Relaxed surfaces of InZnBi2Cs2 (P-4m2)

Miller indices refer to the conventional cell with roughly a = 5.2 Å, c = 8.5 Å. A slab's termination, or an adsorbate's site, needn't be the most stable one. Unless it was free, the lattice is the bulk crystal's, which may come from another functional.

A (001) slab (4 Bi, 4 Cs, 2 In and 2 Zn atoms), relaxed in r2SCAN+rVV10:
12
Lattice="5.1981 0 0 0 5.1981 0 0 0 30.5484" pbc="T T F"
Cs 0 2.599 8.202
Bi 2.599 0 9.485
In 0 0 11.018
Zn 2.599 2.599 11.019
Bi 0 2.599 12.548
Cs 2.599 0 13.855
Cs 0 2.599 16.693
Bi 2.599 0 18
In 0 0 19.53
Zn 2.599 2.599 19.529
Bi 0 2.599 21.064
Cs 2.599 0 22.347

A (111) slab (10 Bi, 10 Cs, 5 In and 5 Zn atoms), relaxed in r2SCAN+rVV10:
30
Lattice="7.3513 0 0 3.6756 9.2607 0 0 0 32.0354" pbc="T T F"
Cs 5.348 1.634 8.258
Bi 1.603 0.715 8.652
In 7.099 7.666 8.923
Cs 1.815 4.564 9.62
Zn 4.065 7.955 9.872
Bi 5.485 5.531 10.466
Bi 9.197 8.404 11.541
Cs 2.036 0.534 12.438
Zn 7.395 6.315 12.52
In 3.69 6.347 12.684
Cs 5.564 2.938 13.165
Bi 1.833 4.232 13.724
Bi 5.516 7.018 14.983
Cs 9.188 8.195 15.447
Zn 3.7 4.884 16.018
In 7.362 4.884 16.018
Cs 1.837 1.573 16.588
Bi 5.516 2.75 17.053
Bi 9.184 5.537 18.311
Cs 5.564 6.83 18.871
In 3.69 3.421 19.352
Zn 7.395 3.453 19.516
Cs 9.388 9.234 19.598
Bi 1.846 1.364 20.495
Bi 5.485 4.237 21.57
Zn 4.065 1.813 22.163
Cs 9.167 5.204 22.416
In 7.099 2.102 23.113
Bi 8.954 9.053 23.383
Cs 5.348 8.134 23.777

A (111) slab (14 Bi, 14 Cs, 7 In and 7 Zn atoms), relaxed in r2SCAN+rVV10:
42
Lattice="7.3513 0 0 3.6756 9.2607 0 0 0 38.7829" pbc="T T F"
Cs 5.345 1.643 8.272
Bi 1.6 0.705 8.64
In 7.11 7.677 8.953
Cs 1.821 4.562 9.637
Zn 4.065 7.949 9.873
Bi 5.498 5.53 10.45
Bi 9.204 8.405 11.549
Cs 2.028 0.528 12.435
Zn 7.387 6.316 12.552
In 3.696 6.338 12.671
Cs 5.569 2.935 13.169
Bi 1.866 4.218 13.731
Bi 5.52 7 14.973
Cs 9.193 8.19 15.473
Zn 3.682 4.871 16.019
In 7.355 4.856 15.991
Cs 1.825 1.548 16.602
Bi 5.509 2.733 17.111
Bi 9.159 5.548 18.317
Cs 5.5 6.758 18.822
In 3.663 3.425 19.391
Zn 7.337 3.425 19.391
Cs 5.5 0.092 19.961
Bi 1.808 1.302 20.466
Bi 5.509 4.117 21.672
Cs 9.176 5.303 22.181
Zn 3.682 1.979 22.764
In 7.355 1.994 22.792
Cs 5.517 7.921 23.31
Bi 9.195 9.111 23.81
Bi 1.866 2.632 25.052
Cs 5.569 3.916 25.614
In 3.696 0.513 26.112
Zn 7.387 0.534 26.231
Cs 9.379 6.322 26.348
Bi 5.528 7.706 27.234
Bi 5.498 1.32 28.333
Zn 7.741 8.162 28.91
Cs 1.821 2.288 29.146
In 3.434 8.434 29.83
Bi 8.951 6.146 30.143
Cs 5.345 5.208 30.511

A (100) slab (6 Bi, 6 Cs, 3 In and 3 Zn atoms), relaxed in r2SCAN+rVV10 with the first 6 atoms held:
18
Lattice="5.1981 0 0 0 8.5 0 0 0 29.3754" pbc="T T F"
In 0 0 13.388
Bi 2.599 1.528 13.388
Cs 2.599 5.666 13.388
Zn 2.599 0 15.987
Cs 0 2.834 15.987
Bi 0 6.972 15.987
Cs 2.599 5.829 8.035
In 0 0.15 8.102
Bi 2.599 1.752 8.482
Zn 2.599 0.128 10.719
Bi 0 7.06 10.81
Cs 0 3.028 10.945
Cs 2.599 5.487 18.421
Bi 2.599 1.545 18.532
In 0 8.465 18.599
Zn 2.599 8.155 20.699
Bi 0 7.06 21.225
Cs 0 2.641 21.402

A (112) slab (10 Bi, 10 Cs, 5 In and 5 Zn atoms), relaxed in r2SCAN+rVV10:
30
Lattice="7.3513 0 0 0 11.2379 0 0 0 28.4284" pbc="T T F"
Cs 1.84 3.277 8.07
In 7.059 6.328 8.235
Bi 5.246 8.62 8.603
Cs 1.651 9.511 8.653
Bi 5.488 3.852 9.147
Zn 4.056 6.335 9.265
Cs 5.495 0.529 10.92
Bi 1.849 6.265 11.023
Zn 0.031 3.98 11.341
In 3.684 3.956 11.497
Bi 1.827 1.607 11.779
Cs 5.706 7.345 12.191
Cs 1.922 9.495 13.648
Bi 5.563 3.948 13.836
In 0.061 1.62 14.214
Zn 3.731 1.62 14.214
Bi 5.563 10.531 14.592
Cs 1.922 4.984 14.78
Cs 5.706 7.133 16.237
Bi 1.827 1.634 16.65
In 3.684 10.522 16.931
Zn 0.031 10.499 17.087
Bi 1.849 8.213 17.405
Cs 5.495 2.712 17.509
Zn 4.056 8.144 19.164
Bi 5.488 10.627 19.281
Cs 1.651 4.968 19.775
Bi 5.246 5.859 19.826
In 7.059 8.15 20.193
Cs 1.84 11.201 20.359

A (310) slab (28 Bi, 28 Cs, 14 In and 14 Zn atoms), relaxed in r2SCAN+rVV10:
84
Lattice="16.438 0 0 0 17 0 0 0 27.8866" pbc="T T F"
In 0.014 16.816 8.086
Cs 5.912 6.259 8.612
Cs 13.89 2.735 8.841
Cs 14.224 10.866 8.821
Cs 5.722 14.271 8.75
Bi 5.982 1.39 8.947
Zn 8.459 0.112 9.037
Bi 13.854 15.517 9.056
Bi 5.437 10.139 9.233
Bi 13.978 6.877 9.389
In 11.173 16.948 9.558
Zn 3.646 0.389 10.169
In 11.625 8.159 10.226
Cs 9.058 11.142 10.349
Bi 1.121 1.547 10.398
Cs 0.964 5.896 10.38
Zn 3.315 9 10.396
Cs 0.86 14.053 10.529
Cs 9.13 3.15 10.651
Bi 9.057 7.01 10.867
Bi 0.806 10.027 10.888
Bi 9.077 15.085 10.905
Zn 14.448 16.714 11.437
In 6.547 8.635 11.49
In 6.727 16.931 11.499
Zn 14.919 8.373 11.577
Bi 12.229 1.451 12.126
Bi 4.194 15.516 12.248
Bi 4.186 6.976 12.331
Cs 12.32 13.973 12.32
Cs 4.262 3.027 12.358
Bi 12.343 10.027 12.392
Cs 4.18 11.579 12.625
Cs 12.449 5.472 12.671
In 1.601 0.004 12.948
Zn 9.872 16.927 13.046
Zn 9.9 8.514 13.199
In 1.719 8.51 13.258
Cs 15.619 2.784 13.687
Bi 15.591 15.462 13.808
Bi 7.402 1.559 13.9
Cs 7.434 5.587 13.882
Bi 7.393 10.059 13.987
Cs 7.36 14.087 14.005
Bi 15.642 6.962 14.078
Cs 15.613 11.284 14.2
In 13.076 0.01 14.629
Zn 4.894 0.014 14.688
Zn 4.923 8.427 14.84
In 13.194 8.504 14.938
Cs 2.345 13.972 15.216
Cs 10.614 3.079 15.262
Bi 2.451 1.527 15.495
Cs 10.533 11.527 15.529
Cs 2.474 5.473 15.566
Bi 10.6 7.016 15.639
Bi 10.608 15.476 15.556
Bi 2.565 9.951 15.76
Zn 16.313 16.873 16.31
In 8.247 0.135 16.396
Zn 0.346 8.214 16.45
In 8.067 8.431 16.388
Bi 13.988 1.527 16.999
Bi 5.717 6.585 16.982
Bi 5.737 15.51 17.02
Cs 5.664 11.65 17.236
Cs 13.934 5.553 17.357
Zn 11.479 0.5 17.491
Cs 5.736 2.642 17.538
Bi 13.673 10.047 17.489
Cs 13.83 14.396 17.507
Zn 11.148 8.889 17.718
In 3.169 16.659 17.661
In 3.621 8.448 18.328
Bi 0.816 15.377 18.498
Bi 9.357 1.639 18.654
Bi 0.94 7.017 18.831
Zn 6.336 8.612 18.849
Bi 8.812 9.89 18.94
Cs 0.904 11.235 19.046
Cs 0.57 2.366 19.065
Cs 9.072 5.771 19.136
Cs 8.882 14.759 19.275
In 14.78 8.316 19.801

A (113) slab (10 Bi, 10 Cs, 5 In and 5 Zn atoms), relaxed in r2SCAN+rVV10 with the first 8 atoms held:
30
Lattice="7.3513 0 0 3.6756 13.9228 0 0 0 27.6015" pbc="T T F"
Cs 5.513 5.464 12.679
Cs 5.513 10.104 12.678
Bi 9.189 10.901 13.712
In 3.676 13.29 13.801
Zn 7.351 13.29 13.801
Bi 5.513 1.756 13.889
Cs 1.838 2.553 14.923
Cs 9.189 7.193 14.922
Cs 1.728 2.106 8.102
In 6.97 5.176 8.744
Bi 5.387 2.58 9.251
Bi 5.141 7.401 9.42
Zn 3.926 5.028 9.696
Cs 8.905 8.196 9.965
Cs 9.152 12.923 10.403
Zn 7.309 2.28 11.424
Bi 5.459 13.768 11.435
Bi 1.763 4.582 11.482
In 3.603 2.224 11.592
In 7.278 10.433 16.009
Bi 5.439 8.075 16.12
Zn 3.633 10.377 16.177
Bi 5.459 12.812 16.167
Cs 9.152 13.656 17.198
Cs 5.23 4.461 17.636
Zn 7.602 7.629 17.905
Bi 1.465 5.256 18.181
Bi 9.062 10.077 18.351
In 3.295 7.481 18.858
Cs 5.403 10.551 19.499

A (110) slab (16 Bi, 16 Cs, 8 In and 8 Zn atoms), relaxed in r2SCAN+rVV10:
48
Lattice="7.3513 0 0 0 17 0 0 0 31.0826" pbc="T T F"
In 0 0 8.231
Zn 3.676 8.5 9.125
Cs 5.291 2.774 9.825
Cs 1.677 5.599 9.807
Cs 5.674 11.401 9.807
Cs 2.061 14.226 9.825
Bi 5.541 6.961 10.076
Bi 1.81 10.039 10.076
Bi 1.66 1.58 10.276
Bi 5.691 15.42 10.276
In 3.676 0 11.845
Zn 0 8.5 11.829
Zn 0 0 11.879
In 3.676 8.5 11.98
Bi 1.764 6.938 13.582
Bi 5.587 10.062 13.582
Bi 5.506 1.537 13.739
Cs 5.434 5.621 13.71
Cs 1.917 11.379 13.71
Bi 1.845 15.463 13.739
Cs 1.805 2.863 13.82
Cs 5.546 14.137 13.82
Zn 3.676 0 15.422
In 0 8.5 15.509
In 0 0 15.574
Zn 3.676 8.5 15.66
Cs 1.805 5.637 17.263
Bi 5.506 6.963 17.344
Bi 1.845 10.037 17.344
Cs 5.546 11.363 17.263
Cs 5.434 2.879 17.373
Cs 1.917 14.121 17.373
Bi 1.764 1.562 17.501
Bi 5.587 15.438 17.501
In 3.676 0 19.103
Zn 0 8.5 19.204
In 3.676 8.5 19.237
Zn 0 0 19.253
Bi 1.66 6.92 20.806
Bi 5.691 10.08 20.806
Bi 5.541 1.539 21.006
Bi 1.81 15.461 21.006
Cs 1.677 2.901 21.276
Cs 5.291 5.726 21.257
Cs 2.061 11.274 21.257
Cs 5.674 14.099 21.276
Zn 3.676 0 21.958
In 0 8.5 22.851

A (310) slab (14 Bi, 14 Cs, 7 In and 7 Zn atoms), relaxed in r2SCAN+rVV10 with the first 14 atoms held:
42
Lattice="8.5 0 0 0 16.438 0 0 0 29.5304" pbc="T T F"
In 0 1.644 13.121
Zn 0 9.863 13.121
Cs 2.834 7.397 13.943
Bi 6.972 7.397 13.943
Bi 1.528 15.616 13.943
Cs 5.666 15.616 13.943
Zn 0 4.931 14.765
In 0 13.15 14.765
Cs 2.834 2.466 15.587
Bi 6.972 2.466 15.587
Bi 1.528 10.685 15.587
Cs 5.666 10.685 15.587
Zn 0 0 16.409
In 0 8.219 16.409
In 8.255 15.948 8.229
Cs 5.491 13.564 8.931
Bi 1.66 13.943 9.433
In 0.105 11.411 9.818
Cs 2.732 1.092 10.453
Cs 5.681 9.002 10.495
Bi 6.968 0.589 10.76
Bi 1.653 9.148 10.989
In 8.421 6.574 11.181
Zn 8.459 14.722 11.452
Cs 5.769 4.121 12.05
Bi 6.986 12.24 12.35
Bi 1.529 4.183 12.562
Cs 3.002 12.391 12.563
Cs 5.527 5.762 17.035
Bi 1.685 5.837 17.231
Bi 7.124 13.932 17.316
Cs 2.654 14.021 17.5
Zn 8.275 11.385 17.715
In 0.028 3.464 17.916
Bi 1.562 0.963 18.914
Cs 5.816 0.648 18.993
Bi 7.126 9.08 18.981
Cs 2.763 9.262 19.09
Zn 8.353 6.63 19.181
Zn 0.087 2.373 20.52
Bi 7.079 4.522 20.516
Cs 2.993 4.449 20.732

A (310) slab (22 Bi, 22 Cs, 11 In and 11 Zn atoms), relaxed in r2SCAN+rVV10 with the first 14 atoms held:
66
Lattice="8.5 0 0 0 16.438 0 0 0 36.1056" pbc="T T F"
Zn 0 0 16.409
In 0 8.219 16.409
Bi 1.528 5.753 17.231
Cs 5.666 5.753 17.231
Cs 2.834 13.972 17.231
Bi 6.972 13.972 17.231
In 0 3.288 18.053
Zn 0 11.507 18.053
Bi 1.528 0.822 18.875
Cs 5.666 0.822 18.875
Cs 2.834 9.041 18.875
Bi 6.972 9.041 18.875
Zn 0 6.575 19.697
In 0 14.794 19.697
In 8.289 15.872 8.254
Cs 5.532 13.513 8.935
Bi 1.732 13.924 9.478
In 0.165 11.36 9.832
Cs 2.792 1.073 10.432
Cs 5.764 8.945 10.528
Bi 7.001 0.576 10.759
Bi 1.793 9.107 11.032
In 0.058 6.564 11.269
Zn 8.498 14.706 11.477
Cs 5.81 4.128 12.071
Bi 7.033 12.219 12.354
Bi 1.649 4.174 12.572
Cs 3.042 12.386 12.601
In 0.044 1.681 13.063
Zn 0.127 9.84 13.108
Bi 7.03 7.39 13.983
Cs 5.631 15.604 13.979
Bi 1.552 15.686 14.039
Cs 2.983 7.39 14.111
Zn 0.065 4.996 14.712
In 0.016 13.18 14.728
Bi 6.982 2.468 15.583
Cs 5.673 10.661 15.59
Cs 2.912 2.451 15.666
Bi 1.515 10.712 15.683
Cs 2.834 4.139 20.46
Bi 6.966 4.098 20.528
Cs 5.64 12.308 20.518
Bi 1.531 12.327 20.563
Zn 8.48 1.636 21.208
In 8.466 9.871 21.343
Cs 5.481 7.333 21.97
Bi 1.537 7.396 22.114
Cs 2.864 15.588 22.143
Bi 6.97 15.59 22.199
In 8.487 4.961 22.972
Zn 8.486 13.067 23
Cs 5.551 2.416 23.628
Bi 1.643 2.495 23.686
Bi 7.019 10.579 23.838
Cs 2.623 10.649 24.075
Zn 8.143 8.044 24.177
In 0.055 0.119 24.522
Bi 1.557 13.986 25.442
Bi 7.06 5.785 25.483
Cs 2.695 5.926 25.643
Cs 5.832 13.741 25.59
Zn 8.328 3.295 25.685
Zn 0.118 15.439 27.094
Cs 3.007 1.095 27.216
Bi 7.175 1.223 27.161

A (100) slab (12 Bi, 12 Cs, 6 In and 6 Zn atoms), relaxed in r2SCAN+rVV10:
36
Lattice="8.5 0 0 0 10.3963 0 0 0 31.9744" pbc="T T F"
Cs 2.601 10.284 7.959
Bi 7.076 9.805 8.276
Zn 8.261 7.651 9.23
Cs 5.747 2.58 10.491
In 8.388 5.249 10.536
In 0.026 0.051 10.773
Bi 1.539 2.687 10.955
Bi 1.721 7.949 11.13
Cs 5.439 7.758 11.166
Bi 6.989 0.097 13.378
Zn 0.067 2.686 13.384
Bi 7.038 5.19 13.395
Zn 0.043 7.798 13.421
Cs 2.922 0.193 13.498
Cs 2.888 5.18 13.45
Bi 1.538 7.856 15.93
In 0.025 0.058 15.968
Bi 1.538 2.658 16.045
Cs 5.697 2.655 15.994
In 0.025 5.256 16.006
Cs 5.697 7.853 15.98
Cs 2.922 5.392 18.477
Cs 2.888 10.378 18.524
Zn 0.043 2.6 18.554
Bi 6.989 5.295 18.597
Zn 0.067 7.885 18.59
Bi 7.038 10.388 18.58
Cs 5.439 2.559 20.808
Bi 1.721 2.751 20.845
Bi 1.539 7.885 21.02
In 0.026 5.249 21.201
In 8.388 0.051 21.438
Cs 5.747 7.778 21.483
Zn 8.261 2.453 22.744
Bi 7.076 4.607 23.698
Cs 2.601 5.086 24.015

A (223) slab (14 Bi, 14 Cs, 7 In and 7 Zn atoms), relaxed in r2SCAN+rVV10 with the first 16 atoms held:
42
Lattice="7.3513 0 0 3.6756 20.2631 0 0 0 27.0516" pbc="T T F"
Cs 5.513 12.885 11.983
In 3.676 16.263 11.984
Zn 7.351 16.263 11.984
Cs 5.513 19.641 11.984
Bi 9.189 13.98 12.694
Bi 1.838 7.413 12.816
Cs 5.513 1.753 13.525
In 3.676 5.131 13.526
Zn 7.351 5.131 13.526
Cs 5.513 8.509 13.526
Bi 1.838 2.849 14.236
Bi 5.513 16.545 14.357
Cs 9.189 10.884 15.067
Zn 3.676 14.262 15.068
In 7.351 14.262 15.068
Cs 9.189 17.64 15.068
Bi 1.509 0.149 8.245
Cs 5.276 1.222 8.358
In 7.055 18.167 8.522
Cs 9.145 15.041 8.773
Zn 3.962 18.277 9.295
Bi 5.468 15.851 9.674
Bi 5.215 9.235 9.79
Cs 8.983 10.258 9.996
In 7.117 7.007 10.142
Cs 1.781 3.783 10.286
Zn 3.941 7.14 10.888
Bi 9.165 18.467 11.142
Bi 5.492 4.697 11.206
Bi 5.492 5.565 15.845
Bi 5.489 12.058 15.909
Zn 3.941 3.122 16.164
Cs 1.781 6.479 16.766
In 7.117 3.255 16.91
Cs 1.631 0.004 17.055
Bi 5.215 1.027 17.261
Bi 9.143 14.674 17.377
Zn 7.637 12.248 17.757
Cs 5.469 15.484 18.278
In 3.379 12.358 18.53
Cs 5.276 9.04 18.694
Bi 8.86 10.113 18.807

A (310) slab (14 Bi, 14 Cs, 7 In and 7 Zn atoms), relaxed in r2SCAN+rVV10 with the first 14 atoms held:
42
Lattice="8.5 0 0 0 16.438 0 0 0 27.8866" pbc="T T F"
Zn 0 4.931 12.299
In 0 13.15 12.299
Cs 2.834 2.466 13.121
Bi 6.972 2.466 13.121
Bi 1.528 10.685 13.121
Cs 5.666 10.685 13.121
Zn 0 0 13.943
In 0 8.219 13.943
Bi 1.528 5.753 14.765
Cs 5.666 5.753 14.765
Cs 2.834 13.972 14.765
Bi 6.972 13.972 14.765
In 0 3.288 15.587
Zn 0 11.507 15.587
Cs 2.46 0.926 7.91
Bi 6.948 0.466 8.391
In 0.368 6.84 9.031
Cs 5.804 4.101 9.519
Cs 2.668 12.228 9.532
Zn 8.092 14.794 9.58
Bi 7.067 12.219 9.804
Bi 1.491 4.142 10.016
In 8.43 1.627 10.63
Zn 8.259 9.968 10.981
Bi 7.009 7.402 11.399
Cs 3.007 7.403 11.549
Bi 1.548 15.655 11.527
Cs 5.406 15.621 11.706
Cs 5.307 0.624 16.08
Bi 1.609 0.786 16.147
Cs 3.161 9.298 16.209
Bi 7.027 9.11 16.414
Zn 0.483 7.113 17.041
In 8.27 14.887 17.442
Bi 1.511 12.462 17.826
Zn 8.07 1.13 17.951
Bi 6.909 3.508 18.078
Cs 5.666 12.34 18.364
Cs 2.461 3.934 18.492
In 0.218 9.975 18.875
Bi 1.792 7.567 19.345
Cs 6.258 6.983 19.764

A (311) slab (14 Bi, 14 Cs, 7 In and 7 Zn atoms), relaxed in r2SCAN+rVV10 with the first 20 atoms held:
42
Lattice="9.9635 0 0 -1.8275 14.2833 0 0 0 28.7108" pbc="T T F"
In 0 1.892 11.935
Zn 4.068 9.033 11.935
Cs 6.19 1.204 12.203
Bi 1.408 7.711 12.451
Bi 8.084 13.367 13.032
Cs 5.13 5.591 13.28
Zn 1.356 4.903 13.548
In 5.424 12.045 13.548
Cs 1.65 11.357 13.817
Bi 8.66 3.58 14.065
Bi 5.372 9.237 14.646
Cs 2.418 1.46 14.894
Zn 8.607 0.772 15.162
In 2.712 7.914 15.162
Cs 8.902 7.226 15.431
Bi 4.12 13.733 15.679
Bi 2.66 5.106 16.259
Cs 7.842 11.613 16.507
In 0 3.784 16.776
Zn 4.068 10.925 16.776
Bi 7.995 11.568 8.533
Cs 1.655 9.403 8.829
In 5.69 10.051 9.105
Cs 0.431 14.197 9.683
In 2.555 5.961 10.05
Bi 5.378 7.367 10.062
Cs 8.889 5.221 10.422
Zn 6.754 12.602 10.661
Bi 3.994 11.818 10.847
Bi 2.721 3.295 11.656
Cs 8.069 9.543 12.048
Cs 5.971 3.176 16.649
Bi 1.609 9.473 17.53
Bi 0.07 0.925 17.727
Zn 1.14 6.716 18.033
Cs 5.078 7.594 18.39
In 5.576 13.895 18.638
Bi 8.777 5.458 18.94
Cs 1.872 13.07 19.004
Zn 8.33 2.697 19.266
Cs 2.253 3.381 20.009
Bi 6.032 1.728 20.174

A (221) slab (12 Bi, 12 Cs, 6 In and 6 Zn atoms), relaxed in r2SCAN+rVV10 with the first 14 atoms held:
36
Lattice="7.3513 0 0 3.6756 17.3928 0 0 0 27.1579" pbc="T T F"
Zn 3.676 16.616 11.783
In 7.351 16.616 11.783
Bi 9.189 9.413 12.106
Cs 5.513 10.69 12.382
Cs 9.189 13.457 12.98
Bi 5.513 14.734 13.256
In 3.676 7.531 13.579
Zn 7.351 7.531 13.579
Bi 5.513 0.329 13.902
Cs 1.838 1.605 14.178
Cs 5.513 4.373 14.776
Bi 1.838 5.649 15.052
In 3.676 15.839 15.375
Zn 7.351 15.839 15.375
In 4.057 17.025 8.208
Cs 9.024 11.058 8.307
Bi 5.239 10.019 8.623
Cs 5.663 13.942 9.398
In 7.161 8.08 9.732
Bi 9.297 15.496 9.819
Cs 5.398 2.315 10.232
Zn 3.949 8.486 10.402
Bi 1.699 1.089 10.555
Cs 1.82 5.181 11.038
Bi 5.512 6.322 11.571
Bi 5.512 8.717 15.588
Cs 9.191 9.814 16.168
Cs 5.598 12.631 16.748
Zn 3.912 6.542 16.768
Bi 9.084 14.015 16.888
In 7.101 6.961 17.477
Bi 5.546 16.956 17.506
Cs 5.334 0.992 17.857
Zn 3.616 15.318 18.162
Bi 5.17 4.998 18.55
Cs 1.574 3.993 18.854

A (221) slab (24 Bi, 24 Cs, 12 In and 12 Zn atoms), relaxed in r2SCAN+rVV10 with the first 28 atoms held:
72
Lattice="7.3513 0 0 0 34.7856 0 0 0 27.1579" pbc="T T F"
In 0 16.616 11.783
Zn 3.676 16.616 11.783
Zn 0 34.009 11.783
In 3.676 34.009 11.783
Bi 1.838 9.413 12.106
Bi 5.513 26.806 12.106
Cs 5.513 10.69 12.382
Cs 1.838 28.083 12.382
Cs 1.838 13.457 12.98
Cs 5.513 30.85 12.98
Bi 5.513 14.734 13.256
Bi 1.838 32.127 13.256
Zn 0 7.531 13.579
In 3.676 7.531 13.579
In 0 24.924 13.579
Zn 3.676 24.924 13.579
Bi 5.513 0.329 13.902
Bi 1.838 17.721 13.902
Cs 1.838 1.605 14.178
Cs 5.513 18.998 14.178
Cs 5.513 4.373 14.776
Cs 1.838 21.765 14.776
Bi 1.838 5.649 15.052
Bi 5.513 23.042 15.052
Zn 0 15.839 15.375
In 3.676 15.839 15.375
In 0 33.232 15.375
Zn 3.676 33.232 15.375
Cs 1.583 11 8.255
Cs 5.336 28.491 8.334
In 0.4 34.384 8.262
Bi 5.185 10.068 8.63
Bi 1.544 27.404 8.603
Zn 7.285 17.12 9.008
Cs 5.333 14.048 9.295
Cs 1.988 31.305 9.429
In 7.112 8.086 9.698
Bi 1.867 15.479 9.658
In 3.476 25.473 9.698
Bi 5.598 32.901 9.811
Cs 5.412 2.304 10.277
Bi 5.42 18.449 10.29
Zn 3.927 8.5 10.398
Cs 1.927 19.835 10.366
Zn 0.258 25.895 10.395
Bi 1.712 1.105 10.574
Cs 1.807 5.193 11.023
Cs 5.533 22.633 11.011
Bi 5.497 6.33 11.567
Bi 1.849 23.728 11.576
Bi 5.525 8.728 15.582
Bi 1.822 26.125 15.591
Cs 1.857 9.822 16.147
Cs 5.482 27.262 16.135
Bi 5.387 31.351 16.584
Zn 3.933 6.561 16.762
Cs 5.603 12.62 16.792
Zn 0.251 23.955 16.76
Bi 1.744 14.007 16.868
Cs 1.737 30.151 16.88
Bi 1.923 34.34 17.347
In 7.152 6.983 17.46
Bi 5.542 16.976 17.5
In 3.437 24.369 17.459
Cs 5.663 1.15 17.729
Cs 1.657 18.407 17.863
Zn 3.609 15.335 18.15
Bi 1.509 22.388 18.528
Bi 5.22 5.051 18.554
Cs 1.661 3.964 18.824
Cs 5.259 21.455 18.903
In 4.076 32.857 18.896

A (211) slab (10 Bi, 10 Cs, 5 In and 5 Zn atoms), relaxed in r2SCAN+rVV10 with the first 12 atoms held:
30
Lattice="9.9635 0 0 -4.5395 10.2803 0 0 0 27.9065" pbc="T T F"
Cs 5.13 6.493 11.898
Zn 1.356 5.856 12.272
Bi 9.911 0.028 12.675
Bi -1.304 4.63 12.99
In 2.712 9.083 13.393
Cs -1.062 8.445 13.766
Cs 2.418 2.667 14.14
Zn 8.607 2.03 14.514
Bi 2.66 6.482 14.917
Bi 5.948 0.805 15.232
In 0 5.257 15.635
Cs 6.19 4.62 16.008
Bi 5.08 7.985 8.273
Cs -1.209 5.846 9.126
In 2.782 6.526 9.085
Cs 2.175 0.29 9.21
Zn 3.978 9.339 10.341
Bi 2.572 3.976 10.527
Bi 1.249 8.45 10.767
In -0.275 2.657 10.857
Cs 6.084 2.036 11.438
Zn 1.174 8.423 16.382
Cs 5.14 9.109 16.558
Bi 0.103 2.623 17.079
Bi -1.088 7.234 17.618
In 7.475 1.509 18.242
Zn -1.485 4.559 18.539
Cs 3.8 0.692 18.678
Cs 2.371 5.458 18.889
Bi 6.214 3.751 19.68

A (211) slab (10 Bi, 10 Cs, 5 In and 5 Zn atoms), relaxed in r2SCAN+rVV10 with the first 12 atoms held:
30
Lattice="9.9635 0 0 -4.5395 10.2803 0 0 0 27.2175" pbc="T T F"
Bi -1.304 4.63 11.524
In 2.712 9.083 11.927
Cs -1.062 8.445 12.3
Cs 2.418 2.667 12.675
Zn 8.607 2.03 13.048
Bi 2.66 6.482 13.451
Bi 5.948 0.805 13.766
In 0 5.257 14.169
Cs 6.19 4.62 14.543
Cs 5.13 9.121 14.917
Zn 1.356 8.484 15.29
Bi -0.052 2.656 15.694
Cs 2.445 0.235 8.083
Bi 2.277 3.936 8.983
Bi 1.61 9.087 9.217
Zn 8.285 0.391 9.363
In -0.311 2.708 9.419
Cs 4.729 6.69 9.802
Cs 5.753 2.593 10.278
Zn 1.357 5.47 11.008
Bi -4.487 10.252 11.481
Bi -1.229 7.282 16.093
In 7.263 1.446 16.547
Cs 3.513 0.937 16.916
Zn -1.581 4.591 17.121
Cs 2.4 5.225 17.269
Bi 2.707 8.971 17.68
Bi 6.164 3.555 18.238
In 0.069 8.162 18.824
Cs 6.252 7.2 19.16

A (110) slab (8 Bi, 8 Cs, 4 In and 4 Zn atoms), relaxed in r2SCAN+rVV10 with the first 10 atoms held:
24
Lattice="7.3513 0 0 0 8.5 0 0 0 31.0826" pbc="T T F"
Bi 5.513 1.528 13.703
Cs 1.838 2.834 13.703
Cs 5.513 5.666 13.703
Bi 1.838 6.972 13.703
In 0 0 15.541
Zn 3.676 0 15.541
Bi 1.838 1.528 17.379
Cs 5.513 2.834 17.379
Cs 1.838 5.666 17.379
Bi 5.513 6.972 17.379
In 0 0 8.155
Cs 5.385 2.835 9.84
Cs 1.966 5.665 9.84
Bi 1.703 1.54 10.2
Bi 5.648 6.96 10.2
Zn 0 0 11.82
In 3.676 0 11.815
In 3.676 0 19.125
Zn 0 0 19.197
Bi 5.578 1.514 21.034
Bi 1.773 6.986 21.034
Cs 1.739 2.848 21.186
Cs 5.612 5.652 21.186
Zn 3.676 0 21.98

A (210) slab (10 Bi, 10 Cs, 5 In and 5 Zn atoms), relaxed in r2SCAN+rVV10 with the first 12 atoms held:
30
Lattice="8.5 0 0 0 11.6234 0 0 0 26.8411" pbc="T T F"
Bi 1.528 4.649 11.677
Cs 5.666 4.649 11.677
Zn 0 10.461 11.677
In 0 2.325 12.839
Cs 2.834 8.136 12.839
Bi 6.972 8.136 12.839
Bi 1.528 0 14.002
Cs 5.666 0 14.002
Zn 0 5.812 14.002
Cs 2.834 3.487 15.164
Bi 6.972 3.487 15.164
In 0 9.299 15.164
Cs 2.564 5.791 7.864
In 0.401 0.366 8.255
Bi 7.125 5.535 8.28
Cs 5.817 9.236 9.007
Bi 1.521 9.388 9.517
Zn 8.225 3.517 9.698
Bi 6.981 1.064 10.541
In 8.478 6.99 10.456
Cs 3.057 1.221 10.626
Cs 5.302 6.724 16.041
Bi 1.61 6.954 16.061
Zn 0.265 1.487 16.199
Bi 6.913 9.931 17.554
In 8.324 4.811 17.705
Zn 8.037 7.509 17.821
Cs 2.401 10.416 17.969
Bi 1.362 2.444 18.49
Cs 5.931 1.924 18.83

A (210) slab (10 Bi, 10 Cs, 5 In and 5 Zn atoms), relaxed in r2SCAN+rVV10 with the first 9 atoms held:
30
Lattice="8.5 0 0 0 11.6234 0 0 0 28.0034" pbc="T T F"
Zn 0 1.162 12.839
Bi 1.528 6.974 12.839
Cs 5.666 6.974 12.839
In 0 4.649 14.002
Cs 2.834 10.461 14.002
Bi 6.972 10.461 14.002
Bi 1.528 2.325 15.164
Cs 5.666 2.325 15.164
Zn 0 8.136 15.164
Zn 8.043 10.555 8.819
In 8.46 1.687 8.914
Cs 2.688 8.129 9.021
Bi 7.078 7.979 9.315
Cs 5.43 0.106 10.697
Bi 1.622 11.587 10.754
Zn 8.235 5.953 10.861
Cs 2.699 3.51 11.365
Bi 7.089 3.48 11.569
In 8.464 9.269 11.659
Cs 3.129 5.643 16.04
Bi 6.977 5.996 16.263
In 0.003 11.607 16.359
Bi 1.65 9.229 17.256
Zn 0.203 3.267 17.614
Cs 5.779 9.337 17.779
In 0.435 6.822 18.305
Bi 7.024 1.266 18.506
Cs 2.58 0.953 19.134
Bi 1.657 4.638 19.548
Cs 6.029 4.547 19.949
